Relaxed point defects in LaNaSe2 (C2/m)

Each is one defect in a periodic cell, named by the atoms that it adds and removes. Nearby atoms may have rearranged, and its site needn't be the most stable one. Unless it was free, the lattice is the bulk crystal's, which may come from another functional.

As in place of one Se atom (AsLa15Na15Se29, charge -1), relaxed in r2SCAN+rVV10:
60
Lattice="-1.7236 6.0147 8.5166 9.1799 -3.0074 8.5087 10.9034 9.0221 -0.0079" pbc="T T T"
As 0.002 0.002 0.001
Na 4.226 3.009 0.827
Se 8.432 6 1.678
Se 1.628 3.022 2.509
La 1.796 -0.001 2.59
Se 5.864 3.006 3.401
Na 5.81 6.022 3.369
Se 10.043 3.008 4.25
Na 10.046 6.018 4.243
Na -0.862 3.008 4.258
Se 10.038 9.019 4.269
Na 3.363 3.013 5.143
Se 3.307 6.026 5.117
Na 14.282 6.021 5.126
Se 14.208 9.031 5.087
La 7.356 3.004 5.873
La 7.359 9.031 5.855
Se 7.554 0.014 5.999
Se 7.564 6.012 6.011
La 11.884 3.003 6.792
La 0.936 6.013 6.831
Se 11.639 6.016 6.831
La 11.888 9.028 6.772
Se 11.653 12.02 6.825
Se 5.08 3.004 7.678
Na 4.942 6.015 7.679
Se 15.958 6.009 7.663
Se 5.08 9.019 7.676
Na 15.855 9.008 7.654
La 9.18 -0.041 8.511
Se 9.183 3.012 8.506
La 9.179 6.015 8.51
Se 9.181 9.02 8.512
La 9.181 12.075 8.507
Na 2.515 3.011 9.342
Se 13.281 3.013 9.342
Na 13.423 6.017 9.338
Se 13.282 9.026 9.337
Se 2.404 6.023 9.354
Se 6.708 0.011 10.193
La 6.476 3.004 10.243
Se 6.721 6.017 10.188
La 17.427 6.018 10.186
La 6.476 9.031 10.225
Se 10.797 6.019 11.006
Se 10.806 12.016 11.019
La 11.007 9.027 11.145
La 11.001 3.001 11.165
Se 4.153 3.001 11.929
Na 4.079 6.01 11.89
Se 15.055 6.007 11.901
Na 14.998 9.019 11.877
Se 8.323 3.012 12.749
Na 8.317 6.015 12.778
Na 12.55 6.011 13.649
Se 12.498 9.027 13.617
La 16.568 12.032 14.429
Se 16.735 9.011 14.507
Se 9.928 6.032 15.337
Na 14.134 9.023 16.197

As in place of one Se atom (AsLa15Na15Se29, charge +1), loosely relaxed in r2SCAN+rVV10:
60
Lattice="-1.7236 6.0147 8.5166 9.1799 -3.0074 8.5087 10.9034 9.0221 -0.0079" pbc="T T T"
Na 4.196 3.109 0.827
Se 8.49 6.002 1.672
Se 1.617 3.072 2.676
La 12.44 9.001 3.117
Na 5.899 6.004 3.333
Se 5.852 2.916 3.386
Na 10.033 5.969 4.277
Se 9.895 9.007 4.439
Se 3.43 6.052 5.007
Na 3.401 3.009 5.124
Na 14.314 5.998 5.181
Se 14.297 9.003 5.245
La 7.371 2.979 5.87
La 7.263 9.032 5.946
Se 7.588 5.996 5.987
Se 7.647 -0.005 6.071
La 0.89 5.969 6.234
La 11.915 3.009 6.732
Se 11.69 12.005 6.788
Se 11.669 6.03 6.853
La 11.939 9.007 6.966
Na 5.103 5.999 7.514
Se 5.005 3.043 7.617
Se 16.116 6 7.703
Se 4.978 8.956 7.732
Na 15.956 8.997 7.717
Se 9.217 2.993 8.472
La 9.173 6.002 8.502
Se 9.199 9.006 8.548
La 9.392 -0.057 8.554
As -1.527 5.995 8.557
La 9.277 12.023 8.554
Se 0.859 6.195 9.038
Se 13.368 3.022 9.275
Na 13.471 6.019 9.352
Se 13.354 9.029 9.436
Na 13.363 11.972 9.353
La 6.436 2.98 10.12
Se 6.666 6.002 10.131
Se 6.799 -0.008 10.16
La 6.484 9.018 10.232
La 17.43 6.022 10.282
La 11.107 3.029 11.007
Se 10.811 6.016 10.982
Se 10.832 12.035 11.111
La 11.018 9.015 11.201
Se 4.135 3.065 11.89
Se 15.068 6.02 11.92
Na 15.054 9.035 11.915
Na 4.253 6.001 12.137
Se 8.227 3.035 12.551
Na 8.297 6.056 12.692
Se 8.312 9.023 12.757
Na 19.141 9.021 12.754
Na 12.551 6.05 13.618
Se 12.557 9.048 13.621
La 16.585 12.037 14.338
Se 16.774 9.026 14.563
Se 9.972 6.044 15.183
Na 14.196 9.022 16.184

As in place of one Se atom (AsLa15Na15Se29, charge +3), loosely relaxed in r2SCAN+rVV10:
60
Lattice="-1.7236 6.0147 8.5166 9.1799 -3.0074 8.5087 10.9034 9.0221 -0.0079" pbc="T T T"
Na 4.271 3.126 0.863
Se 8.518 6.015 1.683
Se 1.671 3.007 2.608
La 12.428 9 3.168
Na 5.909 6.003 3.345
Se 5.852 2.921 3.383
Na 10.03 5.977 4.312
Se 9.893 9.02 4.464
Se 3.437 6.022 4.992
Na 3.426 2.989 5.121
Na 14.33 5.998 5.186
Se 14.305 8.999 5.263
La 7.37 3 5.843
La 7.255 9.033 5.943
Se 7.587 6.009 5.992
Se 7.65 -0.019 6.06
La 0.888 5.969 6.178
La 11.91 3.025 6.733
Se 0.799 3.011 6.797
Se 11.689 6.022 6.857
La 11.933 8.999 6.979
Na 5.102 5.994 7.507
Se 5.013 3.043 7.602
Na 5.031 0.005 7.729
Se 16.146 6.001 7.709
Se 4.976 8.965 7.737
La 9.311 0.006 8.539
Se 9.21 3.007 8.468
As -1.554 6.009 8.548
La 9.179 6.014 8.497
La 9.28 11.997 8.549
Se 9.19 9.012 8.558
Se 0.755 6.219 9.015
Se 13.38 3.016 9.271
Na 13.48 6.013 9.35
Na 13.428 11.939 9.341
Se 13.36 9.023 9.456
La 6.417 2.992 10.117
Se 6.67 6.005 10.12
Se 6.789 -0.021 10.162
La 17.399 6.018 10.338
La 6.484 9.015 10.255
La 11.106 3.037 10.998
Se 10.819 6.011 11.001
Se 10.854 12.069 11.088
La 11.01 9.012 11.211
Se 4.115 3.061 11.873
Se 15.038 6.021 11.93
Na 15.034 9.036 11.94
Na 4.24 6.007 12.127
Se 8.243 3.01 12.513
Na 8.277 6.044 12.67
Na 19.133 9.014 12.747
Se 8.329 9.012 12.768
Na 12.559 6.048 13.617
Se 12.555 9.042 13.633
La 5.68 3.014 14.282
Se 16.779 9.045 14.575
Se 9.982 5.984 15.248
Na 14.182 9.017 16.17

As in place of one Se atom (AsLa15Na15Se29, charge +2, atomic moments summing to 0.6 μB), loosely relaxed in r2SCAN+rVV10:
60
Lattice="-1.7236 6.0147 8.5166 9.1799 -3.0074 8.5087 10.9034 9.0221 -0.0079" pbc="T T T"
Na 4.261 3.154 0.85
Se 8.508 6.008 1.678
Se 1.648 3.028 2.637
La 12.44 8.976 3.15
Na 5.907 6.002 3.338
Se 5.852 2.922 3.389
Na 10.032 5.974 4.287
Se 9.902 9.017 4.454
Se 3.428 6.03 4.991
Na 3.42 2.993 5.122
Na 14.32 5.997 5.184
Se 14.294 9 5.255
La 7.368 2.995 5.856
La 7.251 9.03 5.936
Se 7.594 6.005 5.988
Se 7.652 -0.011 6.065
La 0.895 5.947 6.206
La 11.916 3.031 6.739
Se 11.677 6.029 6.85
Se 11.703 12.026 6.807
La 11.947 8.997 6.978
Na 5.117 5.998 7.502
Se 5.013 3.035 7.605
Se 16.135 5.999 7.709
Se 4.978 8.963 7.732
Na 15.948 8.998 7.719
La 9.323 -0.021 8.543
Se 9.209 2.993 8.474
La 9.179 6.001 8.498
La 9.26 12.017 8.543
As -1.562 6.011 8.554
Se 9.194 9.013 8.553
Se 0.784 6.312 9.023
Se 13.373 3.03 9.27
Na 13.415 11.917 9.349
Na 13.465 6.02 9.353
Se 13.353 9.01 9.445
La 6.415 2.988 10.115
Se 6.674 6.002 10.127
Se 6.795 -0.01 10.162
La 6.472 9.016 10.243
La 17.394 6.022 10.315
La 11.12 3.046 10.991
Se 10.808 6.015 10.996
Se 10.856 12.058 11.076
La 11.028 9.009 11.204
Se 4.125 3.062 11.882
Se 15.041 6.018 11.929
Na 15.039 9.029 11.925
Na 4.263 6.004 12.15
Se 8.245 3.014 12.525
Na 8.285 6.041 12.683
Se 8.329 9.012 12.762
Na 19.132 9.012 12.754
Na 12.553 6.042 13.618
Se 12.551 9.041 13.629
La 16.572 12.027 14.309
Se 16.775 9.031 14.569
Se 9.981 6 15.229
Na 14.19 9.022 16.184
